Relaxed surfaces of ZrYCo7 (R-3m)

Miller indices refer to the conventional cell with roughly a = 4.9 Å, c = 35.6 Å. A slab's termination, or an adsorbate's site, needn't be the most stable one. Unless it was free, the lattice is the bulk crystal's, which may come from another functional.

A (10-11) slab (42 Co, 6 Y and 6 Zr atoms, net moment 62.8 μB), relaxed in r2SCAN with the first 20 atoms held:
54
Lattice="4.9235 0 0 -2.4617 11.8949 0 0 0 27.7735" pbc="T T F"
Y 0 8.084 11.657
Co 2.462 6.202 11.883
Y 0 4.32 12.11
Co 2.462 2.287 12.363
Zr 0 0.931 12.518
Co 2.462 8.364 13.055
Co 2.462 4.451 13.526
Co -1.224 10.373 13.533
Co 1.224 10.373 13.533
Co 2.462 0.509 14
Co -1.231 6.457 14
Co 1.231 6.457 14
Co 1.238 2.54 14.467
Co 3.685 2.54 14.467
Co 0 8.463 14.474
Co 0 4.55 14.945
Zr 0 0.088 15.482
Co 0 10.627 15.637
Y 2.462 8.594 15.89
Co 0 6.712 16.117
Co -0.056 5.647 7.844
Y 2.361 3.832 7.864
Co -0.032 1.821 8.239
Zr 2.439 0.304 8.336
Co -0.014 7.895 8.931
Co -0.142 3.874 9.324
Co -1.255 9.902 9.282
Co 1.225 9.906 9.287
Co 4.913 0.009 9.657
Co 1.225 5.971 9.736
Co 3.634 5.99 9.753
Co 2.443 8.003 10.049
Co 1.252 2.012 10.233
Co 3.624 1.989 10.248
Co 2.45 4.05 10.597
Zr -0.002 11.455 11.265
Co 2.463 10.105 11.432
Y 2.445 4.882 16.426
Co -0.008 2.83 16.573
Zr 2.457 1.479 16.714
Co -0.006 8.827 17.231
Co -1.194 10.902 17.737
Co 1.182 10.906 17.74
Co -0.005 4.957 18.022
Co -0.005 1.016 18.341
Co -1.23 6.963 18.314
Co 1.216 6.963 18.309
Co 2.451 8.996 18.602
Co 1.215 3.032 18.715
Co 3.698 3.036 18.713
Co 2.454 5.065 19.112
Zr 2.459 0.69 19.631
Co 2.459 11.042 19.723
Y -0.009 9.033 20.002

A (10-11) slab (42 Co, 6 Y and 6 Zr atoms, net moment 62.9 μB), relaxed in r2SCAN with the first 20 atoms held:
54
Lattice="4.9235 0 0 -2.4617 11.8949 0 0 0 27.7469" pbc="T T F"
Co 2.462 10.117 11.63
Y 0 8.084 11.883
Co 2.462 6.202 12.11
Y 0 4.32 12.336
Co 2.462 2.287 12.589
Zr 0 0.931 12.744
Co 2.462 8.364 13.281
Co 2.462 4.451 13.752
Co -1.224 10.373 13.759
Co 1.224 10.373 13.759
Co 2.462 0.509 14.226
Co -1.231 6.457 14.226
Co 1.231 6.457 14.226
Co 1.238 2.54 14.694
Co 3.685 2.54 14.694
Co 0 8.463 14.701
Co 0 4.55 15.172
Zr 0 0.088 15.709
Co 0 10.627 15.864
Y 2.462 8.594 16.117
Y 2.474 7.81 7.78
Y 2.554 3.872 8.046
Co 0.035 5.824 8.057
Co 0.017 1.842 8.47
Zr 2.48 0.372 8.564
Co 0.004 7.883 9.131
Co 0.144 3.947 9.5
Co -1.207 9.906 9.477
Co 1.22 9.906 9.481
Co -2.454 11.889 9.872
Co -1.224 5.968 10
Co 1.284 5.987 10.006
Co 1.278 2 10.461
Co 3.682 2.025 10.454
Co 2.472 8.017 10.511
Co 2.46 4.048 10.788
Zr 0.001 11.452 11.477
Co 0.014 6.712 16.358
Y 2.484 4.869 16.629
Co 0.008 2.838 16.792
Zr 2.465 1.475 16.936
Co 0.005 8.868 17.689
Co -1.207 10.919 17.999
Co 1.219 10.917 17.997
Co 0.014 4.967 18.196
Co 0.007 1.072 18.53
Co -1.207 6.983 18.515
Co 1.227 6.984 18.526
Co 2.47 9.006 18.823
Co 1.233 3.055 18.932
Co 3.704 3.052 18.928
Co 2.473 5.09 19.304
Zr 2.468 0.72 19.844
Co 2.467 11.173 19.962

A (0001) slab (14 Co, 2 Y and 2 Zr atoms, net moment 20.2 μB), relaxed in r2SCAN with the first 7 atoms held:
18
Lattice="4.9235 0 0 -2.4617 4.2639 0 0 0 25.1714" pbc="T T F"
Zr 2.462 1.421 10.206
Co 0 1.413 11.571
Co -1.238 3.557 11.571
Co 1.238 3.557 11.571
Co 0 2.843 13.509
Co 0 0 13.58
Y 2.462 1.421 13.62
Co 1.209 0.698 7.762
Co 3.714 0.698 7.762
Co 2.462 2.868 7.762
Zr 0 2.843 8.963
Co 0 0 9.649
Co 0 1.425 15.532
Co -1.227 3.551 15.532
Co 1.227 3.551 15.532
Co 0 0 17.386
Co 0 2.843 17.387
Y 2.462 1.421 17.475

A (01-12) slab (42 Co, 6 Y and 6 Zr atoms, net moment 62.2 μB), relaxed in r2SCAN with the first 20 atoms held:
54
Lattice="4.9235 0 0 0 12.1469 0 0 0 27.2651" pbc="T T F"
Co 0 6.292 11.31
Y 2.462 2.235 11.795
Co 0 4.078 12.239
Co 0 10.151 12.239
Y 2.462 5.921 12.683
Co 0 1.864 13.168
Co 0 7.915 13.154
Co 1.224 11.892 13.385
Co 3.7 11.892 13.385
Zr 2.462 9.239 13.481
Co 0 5.696 14.09
Co 1.231 3.579 14.312
Co 3.693 3.579 14.312
Co 2.462 1.462 14.533
Zr 0 10.065 15.142
Co 1.238 7.413 15.239
Co 3.685 7.413 15.239
Co 2.462 5.294 15.456
Co 2.462 11.39 15.47
Y 0 1.237 15.941
Y 0 3.052 7.75
Co 2.462 4.973 8.278
Co 2.462 11.032 8.382
Y 0 6.943 8.534
Co 2.462 8.84 9.032
Co 2.462 2.751 9.109
Co 1.214 0.739 9.233
Co 3.709 0.739 9.233
Zr 0 10.321 9.292
Co 2.462 6.684 9.91
Co 1.214 4.554 10.166
Co 3.709 4.554 10.166
Co 0 2.479 10.39
Zr 2.462 11.067 10.979
Co 1.206 8.422 11.068
Co 3.717 8.422 11.068
Co 0 0.231 11.335
Co 2.462 3.05 16.385
Co 2.462 9.136 16.414
Y 0 4.874 16.856
Co 2.462 6.924 17.326
Co 2.462 0.795 17.523
Co 1.248 10.885 17.542
Co 3.676 10.885 17.542
Zr 0 8.211 17.584
Co 2.462 4.63 18.373
Co 1.239 2.566 18.509
Co 3.684 2.566 18.509
Co 0 0.512 18.589
Zr 2.462 9.008 19.244
Co 1.203 6.424 19.305
Co 3.721 6.424 19.305
Co 0 10.178 19.342
Co 0 4.347 19.514

A (10-14) slab (42 Co, 6 Y and 6 Zr atoms, net moment 61.3 μB), relaxed in r2SCAN with the first 18 atoms held:
54
Lattice="4.9235 0 0 0 13.1068 0 0 0 26.1087" pbc="T T F"
Zr 2.462 9.487 11.492
Co 0 5.831 11.675
Co 2.462 12.411 11.671
Co 1.231 3.779 11.874
Co 3.693 3.779 11.874
Co 2.462 1.727 12.073
Co 0 8.254 12.076
Zr 0 11.178 12.256
Y 2.462 6.412 12.972
Co 0 2.28 13.384
Co 1.238 0.223 13.581
Co 3.685 0.223 13.581
Co 0 4.704 13.795
Co 2.462 11.257 13.795
Co 1.238 9.184 14.008
Co 3.685 9.184 14.008
Co 0 7.128 14.205
Y 2.462 2.996 14.617
Zr 0 7.54 7.787
Co 0 10.42 7.9
Co 2.462 4.174 8.007
Co 1.223 1.925 8.119
Co 3.701 1.925 8.119
Co 2.462 6.535 8.335
Co 0 12.925 8.304
Zr 2.462 9.394 8.407
Y 0 4.499 9.102
Co 2.462 0.297 9.299
Co 1.229 11.431 9.732
Co 3.694 11.431 9.732
Co 2.462 2.832 9.913
Co 0 9.39 9.973
Co 1.227 7.336 10.19
Co 3.696 7.336 10.19
Co 2.462 5.277 10.432
Y 0 1.123 10.705
Zr 0 11.354 15.308
Co 0 1.129 15.482
Co 2.462 7.672 15.466
Co 1.205 5.632 15.699
Co 3.719 5.632 15.699
Co 0 3.476 15.863
Co 2.462 10.088 15.902
Zr 2.462 13.083 16.28
Y 0 8.298 16.912
Co 2.462 4.146 17.116
Co 1.244 2.164 17.43
Co 3.68 2.164 17.43
Co 2.462 6.492 17.542
Co 0 0.124 17.579
Co 1.25 11.123 17.661
Co 3.673 11.123 17.661
Co 2.462 8.85 17.834
Y 0 4.778 18.369

A (11-29) slab (70 Co, 10 Y and 10 Zr atoms, net moment 103.7 μB), relaxed in r2SCAN with the first 23 atoms held:
90
Lattice="8.5277 0 0 -1.4213 13.9287 0 0 0 25.7443" pbc="T T F"
Zr 0 13.129 11.101
Co 5.677 0.357 11.824
Co 1.421 5.006 11.829
Co 5.693 9.656 11.833
Zr 1.421 10.813 12.556
Y 5.685 6.614 12.834
Co 7.106 2 12.852
Y 1.421 2.094 12.911
Co 4.264 2.061 12.89
Co 3.553 4.354 12.872
Co 7.817 4.354 12.872
Co 2.843 6.647 12.855
Co 0 6.707 12.892
Co -0.715 9.007 12.87
Co 3.549 9 12.882
Co 7.106 11.318 12.872
Co 2.136 13.637 12.862
Co 6.4 13.629 12.874
Zr 4.264 11.823 13.188
Co 5.685 3.701 13.916
Co 1.43 8.351 13.92
Co -0.008 12.98 13.912
Zr 5.685 9.508 14.643
Co 5.634 3.083 7.71
Zr 1.392 13.515 8.401
Y 5.674 9.303 8.538
Y 1.417 4.665 8.579
Co 3.659 2.342 8.726
Co 7.693 2.306 8.795
Co 4.363 4.704 8.751
Co 6.971 4.658 8.772
Co -0.669 6.962 8.816
Co 3.409 7.079 8.789
Co 0.148 9.238 8.796
Co 2.656 9.371 8.779
Co 3.62 11.691 8.794
Co -0.71 11.683 8.877
Co 7.105 13.858 8.881
Zr 5.708 0.541 9.029
Co 1.491 1.626 9.617
Co 5.655 6.377 9.723
Co 1.368 11.084 9.745
Zr 5.678 12.104 10.495
Co 0.177 3.351 10.695
Co 2.715 3.37 10.683
Co 3.534 5.689 10.747
Co 7.01 8.019 10.703
Co 4.364 8.066 10.698
Co 3.552 1.019 10.763
Co 7.828 1.037 10.808
Co 7.847 5.646 10.792
Y 1.423 7.904 10.77
Co -0.733 10.277 10.767
Co 3.555 10.318 10.766
Co 2.833 12.66 10.756
Y 5.683 3.435 10.867
Y 1.417 5.273 14.88
Co -0.725 7.673 14.936
Co 0.137 0.683 15.045
Co 2.721 0.654 15.049
Y 5.687 0.837 15.008
Co 3.553 3.045 14.971
Co 7.8 3.064 14.956
Co 4.388 5.344 15.045
Co 6.937 5.362 15.037
Co 3.555 7.69 14.973
Co 2.849 9.975 14.99
Co 2.121 12.316 14.965
Co 6.427 12.335 14.96
Zr -0.01 10.555 15.269
Co 4.314 11.541 15.987
Co 1.423 2.336 16.083
Co 5.619 7.088 16.117
Zr 1.396 8.179 16.707
Co 7.095 8.807 16.871
Co 2.055 10.962 16.946
Co 6.446 11.013 16.95
Co 5.583 13.304 16.949
Co 3.643 1.738 16.988
Co 7.766 1.771 16.981
Co 2.746 4.033 16.996
Co 0.108 4.08 16.989
Co -0.599 6.444 16.959
Co 3.452 6.394 17.019
Co 2.997 13.247 16.977
Y 5.677 4.106 17.223
Zr 4.313 9.12 17.345
Y 0.035 13.381 17.26
Co 5.686 1.062 17.896
Co 1.47 5.654 18.032

A (01-15) slab (42 Co, 6 Y and 6 Zr atoms, net moment 61.1 μB), relaxed in r2SCAN with the first 20 atoms held:
54
Lattice="4.9235 0 0 2.4617 13.7829 0 0 0 26.3214" pbc="T T F"
Zr 2.462 8.431 11.303
Y 2.462 3.019 11.365
Co 4.923 11.994 11.789
Co 4.923 9.596 12.014
Co 1.231 0.296 12.214
Co 3.693 0.296 12.214
Co 4.923 7.188 12.214
Co 4.923 4.779 12.414
Co 4.923 2.381 12.639
Zr 2.462 5.944 13.125
Y 2.462 11.356 13.063
Co 2.462 1.588 13.821
Co 3.7 8.503 13.83
Co 6.147 8.503 13.83
Co 4.923 12.98 14.041
Co 1.238 3.674 14.251
Co 3.685 3.674 14.251
Co 4.923 10.589 14.261
Y 4.923 0.821 15.018
Zr 4.923 6.233 14.957
Zr 4.929 10.686 7.832
Co 4.976 0.375 8.285
Co 2.462 9.385 8.547
Co 2.489 11.795 8.469
Co 1.277 2.497 8.632
Co 3.709 2.525 8.622
Co 2.46 7.114 9.009
Co 2.46 4.539 9.089
Y 4.984 13.627 9.397
Zr 4.925 8.087 9.464
Co 4.904 3.958 10.009
Co 3.726 10.684 10.17
Co 6.153 10.69 10.17
Co 4.952 1.438 10.373
Co 1.23 5.877 10.606
Co 3.686 5.88 10.62
Co 2.486 12.786 10.637
Co 2.447 9.814 15.407
Co 2.463 7.435 15.644
Co 2.453 4.935 15.907
Co 3.737 11.843 15.865
Co 6.195 11.848 15.865
Co 2.45 2.589 16.114
Co 2.458 0.079 16.349
Y 4.913 9.124 16.81
Zr 4.912 3.755 16.855
Co 1.19 6.313 17.325
Co 3.707 6.324 17.33
Co 2.603 13.21 17.408
Co 2.531 10.801 17.677
Co 3.804 1.334 17.783
Co 1.31 1.401 17.841
Co 2.461 8.472 17.763
Y 5.088 12.274 18.605

A (11-20) slab (70 Co, 10 Y and 10 Zr atoms, net moment 102.4 μB), relaxed in r2SCAN with the first 36 atoms held:
90
Lattice="8.5277 0 0 2.8426 11.8096 0 0 0 26.3851" pbc="T T F"
Co 3.557 1.96 11.335
Co 7.821 1.96 11.35
Co 3.553 5.905 11.343
Co 7.817 5.905 11.343
Co 3.549 9.849 11.35
Co 7.813 9.849 11.335
Co 0 0 12.573
Zr 5.685 0.596 12.573
Co 1.413 1.96 12.573
Co 2.843 3.899 12.573
Y 5.685 4.009 12.573
Co 8.528 3.97 12.573
Co 1.421 5.905 12.573
Co 2.843 7.84 12.573
Y 5.685 7.8 12.573
Co 8.528 7.911 12.573
Co 9.957 9.849 12.573
Zr 5.685 11.214 12.573
Co 3.557 1.96 13.812
Co 7.821 1.96 13.797
Co 3.553 5.905 13.804
Co 7.817 5.905 13.804
Co 3.549 9.849 13.797
Co 7.813 9.849 13.812
Co 4.264 0 15.035
Zr 1.421 0.596 15.035
Co 5.677 1.96 15.035
Co 7.106 3.899 15.035
Y 1.421 4.009 15.035
Co 4.264 3.97 15.035
Co 5.685 5.905 15.035
Co 7.106 7.84 15.035
Y 9.949 7.8 15.035
Co 4.264 7.911 15.035
Co 5.693 9.849 15.035
Zr 9.949 11.214 15.035
Zr 5.763 0.583 7.724
Co 8.666 3.9 7.745
Y 5.732 4.055 7.708
Co 1.421 5.905 7.668
Y 5.639 7.755 7.708
Co 2.704 7.91 7.745
Zr 5.607 11.227 7.724
Co 1.437 1.858 7.817
Co 2.747 3.914 7.778
Co 8.624 7.896 7.778
Co 9.933 9.952 7.817
Co 0 0 7.902
Co 3.61 1.915 8.718
Co 7.76 9.894 8.718
Co 7.733 1.999 8.804
Co 3.57 5.916 8.763
Co 7.801 5.894 8.763
Co 3.637 9.811 8.804
Co 4.269 3.921 10.049
Co 7.101 7.889 10.049
Co 4.264 0 10.085
Co 5.69 1.944 10.071
Y 1.416 4.051 10.098
Co 5.685 5.905 10.086
Y 9.955 7.759 10.098
Co 5.68 9.865 10.071
Zr 1.421 0.641 10.157
Co 7.129 3.945 10.182
Co 4.241 7.864 10.182
Zr 9.949 11.168 10.157
Co 3.614 1.952 16.283
Co 7.779 1.996 16.271
Co 3.606 5.926 16.307
Co 7.764 5.884 16.307
Co 3.592 9.813 16.271
Co 7.756 9.858 16.283
Co 0 0 17.495
Zr 5.74 0.569 17.523
Co 1.483 1.905 17.45
Co 2.759 3.934 17.484
Co 8.703 3.907 17.548
Co 1.421 5.905 17.457
Co 2.668 7.903 17.548
Co 8.611 7.875 17.484
Co 9.887 9.905 17.45
Zr 5.63 11.24 17.523
Y 5.719 4.018 17.576
Y 5.651 7.792 17.576
Co 7.941 1.949 18.593
Co 3.593 1.962 18.556
Co 3.466 5.931 18.593
Co 7.904 5.878 18.593
Co 7.777 9.848 18.556
Co 3.429 9.861 18.593

A (01-18) slab (56 Co, 8 Y and 8 Zr atoms, net moment 80.6 μB), relaxed in r2SCAN with the first 27 atoms held:
72
Lattice="4.9235 0 0 0 16.3936 0 0 0 27.3653" pbc="T T F"
Zr 0 3.022 11.647
Co 2.462 13.22 11.601
Co 0 7.424 11.939
Co 2.462 15.608 11.915
Co 2.462 1.607 12.257
Co 0 9.804 12.257
Co 2.462 3.999 12.599
Co 0 12.184 12.576
Zr 0 0.192 12.868
Co 2.462 6.387 12.914
Co 1.224 14.121 13.46
Co 3.7 14.121 13.46
Y 2.462 11.169 13.572
Co 1.231 8.325 13.793
Co 3.693 8.325 13.793
Y 0 5.481 14.014
Co 1.238 2.529 14.126
Co 3.685 2.529 14.126
Zr 2.462 0.065 14.718
Co 0 10.263 14.673
Co 2.462 4.467 15.011
Co 0 12.651 14.987
Co 2.462 6.846 15.329
Co 0 15.043 15.329
Co 2.462 9.226 15.647
Co 0 1.042 15.671
Zr 2.462 13.628 15.94
Co 1.202 14.209 7.817
Co 3.722 14.209 7.817
Y 0 11.459 7.872
Co 1.247 8.489 8.137
Co 3.676 8.489 8.137
Zr 2.462 5.999 8.562
Co 0 16.202 8.599
Co 2.462 10.273 8.972
Co 0 2.291 9.129
Co 0 4.583 9.135
Co 2.462 12.77 9.097
Co 2.462 15.44 9.339
Co 0 6.908 9.473
Zr 2.462 3.125 9.775
Co 0 9.398 9.868
Co 1.224 0.721 10.411
Co 3.699 0.721 10.411
Y 0 14.166 10.425
Co 1.238 11.317 10.709
Co 3.686 11.317 10.709
Y 2.462 8.396 10.949
Co 1.237 5.485 11.02
Co 3.686 5.485 11.02
Co 0 3.477 15.926
Y 0 8.247 16.625
Co 1.222 11.166 16.569
Co 3.702 11.166 16.569
Co 1.226 5.326 16.838
Co 3.698 5.326 16.838
Y 2.462 2.412 17.087
Co 1.218 16.023 17.198
Co 3.706 16.023 17.198
Co 2.462 7.248 17.695
Zr 0 13.588 17.806
Co 2.462 9.719 18.099
Co 0 3.649 18.293
Co 0 1.347 18.409
Co 2.462 12.066 18.441
Co 2.462 14.348 18.419
Co 0 6.241 18.62
Co 2.462 0.387 18.958
Zr 0 10.66 18.978
Co 1.196 8.098 19.416
Co 3.727 8.098 19.416
Y 2.462 5.017 19.488

A (0 1 -1 11) slab (56 Co, 8 Y and 8 Zr atoms, net moment 80.8 μB), relaxed in r2SCAN with the first 33 atoms held:
72
Lattice="4.9235 0 0 2.4617 19.5932 0 0 0 25.8053" pbc="T T F"
Co 2.462 3.675 10.905
Co 4.923 0.189 11.02
Co 3.7 10.004 11.038
Co 6.147 10.004 11.038
Zr 4.923 7.477 11.236
Y 2.462 12.937 11.39
Co 2.462 5.984 11.618
Co 3.693 15.781 11.618
Co 6.154 15.781 11.618
Y 4.923 18.624 11.845
Zr 4.923 4.491 11.999
Co 1.224 1.964 12.197
Co 3.7 1.964 12.197
Co 4.923 11.779 12.215
Co 2.462 8.293 12.33
Co 2.462 17.557 12.79
Co 4.923 14.08 12.903
Co 2.462 10.602 13.015
Co 4.923 0.273 13.475
Co 1.238 6.602 13.608
Co 3.685 6.602 13.608
Co 4.923 16.38 13.59
Zr 2.462 4.075 13.806
Y 4.923 9.535 13.96
Co 4.923 2.582 14.188
Co 3.693 12.378 14.188
Co 6.154 12.378 14.188
Y 2.462 15.222 14.415
Zr 2.462 1.089 14.569
Co 2.462 8.377 14.785
Co 3.7 18.155 14.767
Co 6.147 18.155 14.767
Co 4.923 4.891 14.9
Co 4.916 4.946 7.756
Co 2.443 1.715 8.065
Co 2.452 4.025 8.137
Co 3.748 13.427 8.565
Co 4.935 7.209 8.675
Zr 2.411 10.883 8.711
Co 6.261 13.43 8.655
Y 5.075 16.462 8.799
Co 4.906 9.439 9.037
Co 6.148 19.246 9.034
Co 3.754 19.242 9.059
Y 4.902 2.576 9.212
Zr 2.466 7.832 9.405
Co 1.232 5.343 9.643
Co 3.685 5.344 9.639
Co 4.887 11.691 9.718
Co 2.583 15.112 9.679
Co 2.53 17.481 10.2
Co 2.444 1.274 10.292
Co 4.928 14.075 10.444
Co 4.912 14.087 15.365
Co 2.497 10.746 15.547
Co 4.835 7.249 15.604
Co 3.662 3.186 16.128
Co 2.599 13.102 16.132
Co 4.891 16.485 16.086
Co 1.21 3.206 16.155
Zr 4.941 0.688 16.39
Y 2.374 6.134 16.578
Co 1.151 9.017 16.587
Co 3.718 9.06 16.632
Co 4.909 18.726 16.781
Y 5.058 11.774 17.013
Co 2.505 1.374 17.148
Zr 2.41 17.261 17.11
Co 6.254 14.737 17.159
Co 3.768 14.762 17.249
Co 4.854 4.723 17.355
Co 2.434 3.722 18

A (11-26) slab (70 Co, 10 Y and 10 Zr atoms, net moment 102.6 μB), relaxed in r2SCAN with the first 32 atoms held:
90
Lattice="8.5277 0 0 2.8426 12.7949 0 0 0 26.5152" pbc="T T F"
Co 3.553 1.187 11.288
Co 7.817 1.187 11.288
Co 1.43 5.302 11.669
Co 7.106 11.722 11.679
Co 9.949 11.657 11.652
Y 4.264 11.759 11.694
Co 2.136 9.392 12.049
Co 6.4 9.397 12.035
Zr 5.685 6.561 12.194
Co 5.685 0.714 12.424
Co 2.843 7.111 12.424
Zr 8.528 7.661 12.653
Co 3.549 4.831 12.799
Co 7.813 4.825 12.812
Y 1.421 2.463 13.153
Co 7.106 2.5 13.168
Co 4.264 2.565 13.196
Co 4.256 8.921 13.178
Co 3.553 0.24 13.56
Co 7.817 0.24 13.56
Co 5.693 4.354 13.941
Co 5.685 10.71 13.924
Co 2.843 10.775 13.951
Y 8.528 10.812 13.966
Co 2.136 8.45 14.307
Co 6.4 8.444 14.321
Zr 1.421 5.614 14.467
Co 7.106 6.164 14.696
Co 4.264 12.561 14.696
Zr 4.264 6.714 14.925
Co 3.549 3.878 15.084
Co 7.813 3.883 15.071
Zr 5.563 8.339 7.738
Co 5.709 2.698 8.061
Co 2.778 8.806 8.179
Co 7.91 6.841 8.346
Zr 8.556 9.501 8.267
Y 1.374 4.351 8.428
Co 3.488 6.658 8.351
Co 4.366 4.485 8.72
Co 6.957 4.579 8.673
Co 4.3 10.672 8.726
Co 3.602 2.159 9.071
Co 7.754 2.168 9.078
Co 5.638 6.387 9.413
Co 2.991 12.619 9.41
Co 5.575 12.621 9.424
Y 8.531 12.771 9.434
Co 6.43 10.377 9.613
Co 10.622 10.389 9.703
Zr 9.972 7.435 9.98
Co 1.412 1.677 10.063
Co 7.095 8.097 10.162
Zr 4.258 8.647 10.443
Co 7.819 5.779 10.535
Co 3.538 5.738 10.554
Co 2.693 3.499 10.816
Co 8.637 3.537 10.795
Y 5.683 3.4 10.877
Co 8.528 9.874 10.885
Y 5.689 1.503 15.399
Co 2.684 1.591 15.544
Co 8.656 1.57 15.544
Co 8.563 7.925 15.475
Co 6.355 12.135 15.848
Co 10.663 12.091 15.882
Co 7.099 9.766 16.219
Co 9.861 9.757 16.246
Y 4.257 9.914 16.151
Co 1.382 3.445 16.303
Co 2.117 7.526 16.608
Co 6.499 7.5 16.612
Zr 5.656 4.668 16.831
Co 2.885 5.176 16.981
Co 8.512 11.543 16.988
Co 3.662 2.934 17.284
Co 7.74 2.888 17.284
Zr 8.615 5.63 17.284
Co 4.385 7.014 17.625
Co 6.975 0.57 17.696
Co 4.404 0.686 17.659
Y 1.438 0.66 17.849
Co 10.805 11.108 17.996
Co 6.447 11.172 17.983
Co 5.592 8.971 18.297
Co 3.061 8.888 18.351
Co 5.807 2.387 18.468
Y 8.637 8.897 18.542
Co 2.356 6.62 18.699
Co 6.463 6.595 18.682

A (10-17) slab (56 Co, 8 Y and 8 Zr atoms, net moment 82.1 μB), relaxed in r2SCAN with the first 26 atoms held:
72
Lattice="4.9235 0 0 -2.4617 15.4418 0 0 0 27.8359" pbc="T T F"
Co 1.231 6.68 11.828
Co 3.693 6.68 11.828
Co 0 14.401 11.828
Y 0 9.503 12.237
Co 0 4.742 12.531
Co -1.224 12.446 12.551
Co 1.224 12.446 12.551
Co 0 2.295 12.745
Co 2.462 10.503 13.253
Zr 2.462 14.861 13.299
Co 2.462 8.053 13.459
Zr 2.462 1.246 13.618
Co 2.462 5.603 13.664
Co 0 13.812 14.172
Co 1.224 3.661 14.366
Co 3.7 3.661 14.366
Co 0 11.365 14.386
Y 0 6.604 14.68
Co 0 1.706 15.089
Co -1.231 9.427 15.089
Co 1.231 9.427 15.089
Y 2.462 12.25 15.498
Co 2.462 7.489 15.792
Co -1.238 15.193 15.812
Co 1.238 15.193 15.812
Co 2.462 5.042 16.006
Co 0.022 8.397 7.778
Co 0.046 6.062 8.094
Co 1.252 13.622 8.136
Y 0.128 1.015 8.168
Co -1.208 13.611 8.158
Co 1.301 3.922 8.605
Co 3.733 3.984 8.598
Co 2.476 11.542 8.637
Y 2.489 6.8 8.835
Co -1.235 9.639 9.3
Co 1.254 9.649 9.303
Co 2.588 2.081 9.362
Co 0.025 15.068 9.475
Zr 0.005 11.992 9.878
Co 0.028 7.669 9.985
Co -0.013 5.274 10.207
Co -0.039 2.809 10.267
Zr 2.465 13.92 10.406
Co 2.466 11.069 10.93
Co 1.245 0.925 11.095
Co 3.736 0.904 11.119
Co 2.456 8.621 11.128
Y 2.417 3.884 11.4
Zr 2.462 2.175 16.548
Co 0.034 13.278 16.609
Co -0.047 8.322 16.819
Co -0.03 10.799 16.793
Zr 0.004 4.019 16.887
Co -0.014 1.104 17.399
Co 1.213 6.46 17.635
Co 3.658 6.45 17.626
Co 2.35 14.086 17.622
Y 2.418 9.549 17.761
Co 2.437 4.566 18.54
Co -1.232 12.174 18.462
Co 1.13 12.176 18.472
Y -0.089 15.085 18.836
Co 1.192 2.617 18.926
Co 3.674 2.616 18.918
Co -0.042 7.754 19.234
Co -0.03 10.117 19.212
Co -0.07 0.611 19.584
Zr -0.03 5.041 19.737
Zr 2.423 7.223 19.926
Co 2.401 13.609 19.9
Co 2.426 10.991 20.005

A (11-23) slab (70 Co, 10 Y and 10 Zr atoms, net moment 103.2 μB), relaxed in r2SCAN with the first 36 atoms held:
90
Lattice="8.5277 0 0 -1.4213 12.0635 0 0 0 26.9542" pbc="T T F"
Co 2.843 1.807 11.256
Co 0 1.877 11.27
Y 5.685 1.916 11.278
Co -0.715 7.885 11.258
Co 3.549 7.882 11.272
Co 1.421 3.771 11.665
Y 5.685 5.627 12.052
Co 0 5.735 12.074
Co 2.843 5.666 12.06
Co 2.136 11.721 12.072
Co 6.4 11.724 12.058
Co 1.43 7.632 12.47
Zr 5.685 8.968 12.748
Co 3.553 3.52 12.87
Co 7.817 3.52 12.87
Co 2.843 9.552 12.87
Zr 0 10.135 12.992
Co 4.256 11.471 13.27
Co 7.106 1.305 13.666
Y 1.421 1.413 13.688
Co 4.264 1.374 13.68
Co -0.715 7.38 13.682
Co 3.549 7.383 13.668
Co 5.685 3.269 14.075
Y 1.421 5.124 14.462
Co 4.264 5.233 14.484
Co 7.106 5.163 14.47
Co 2.136 11.221 14.468
Co 6.4 11.218 14.482
Co 5.693 7.13 14.88
Zr 1.421 8.466 15.158
Co 3.553 3.018 15.28
Co 7.817 3.018 15.28
Co 7.106 9.049 15.28
Zr 4.264 9.633 15.401
Co -0.008 10.969 15.68
Co 1.313 8.836 7.881
Zr 5.555 9.751 7.986
Co 3.644 4.497 8.198
Co 7.739 4.531 8.208
Co 2.848 10.519 8.307
Zr -0.042 11.109 8.323
Co 5.745 0.26 8.483
Co 4.448 2.266 8.882
Co 7.008 2.311 8.907
Y 1.43 2.487 8.888
Co 3.537 8.336 8.853
Co -0.709 8.43 8.873
Co 5.676 4.263 9.279
Co 7.839 0.161 9.501
Y 1.387 6.201 9.505
Co 3.458 0.221 9.574
Co 6.927 6.278 9.596
Co 4.322 6.244 9.655
Co 5.656 8.205 10.031
Co 3.517 4.007 10.407
Co 7.846 4.047 10.415
Zr 1.455 9.449 10.396
Co 7.098 10.076 10.471
Zr 4.291 10.691 10.602
Co -0.024 11.983 10.852
Co 3.58 6.892 16.04
Co 0.099 0.867 16.15
Co 2.739 0.853 16.144
Y 5.694 0.93 16.086
Co -0.739 6.904 16.088
Co 1.419 2.782 16.555
Y 5.678 4.54 16.814
Co -0.016 4.724 16.798
Co 2.835 4.711 16.84
Co 2.073 10.749 16.883
Co 6.465 10.703 16.904
Co 1.382 6.672 17.29
Zr 5.582 7.929 17.707
Co 2.82 8.518 17.699
Co 3.542 2.547 17.827
Co 7.847 2.556 17.833
Zr 0.031 9.062 17.868
Co 4.321 10.393 17.997
Co 4.442 0.325 18.429
Co 7.013 0.345 18.415
Co 3.494 6.326 18.379
Co 7.751 6.334 18.351
Y 1.465 0.453 18.631
Co 5.692 2.252 18.854
Co 4.391 4.295 19.131
Co 2.24 10.288 19.125
Co 6.386 10.279 19.123
Co 6.948 4.292 19.151
Y 1.388 4.359 19.21
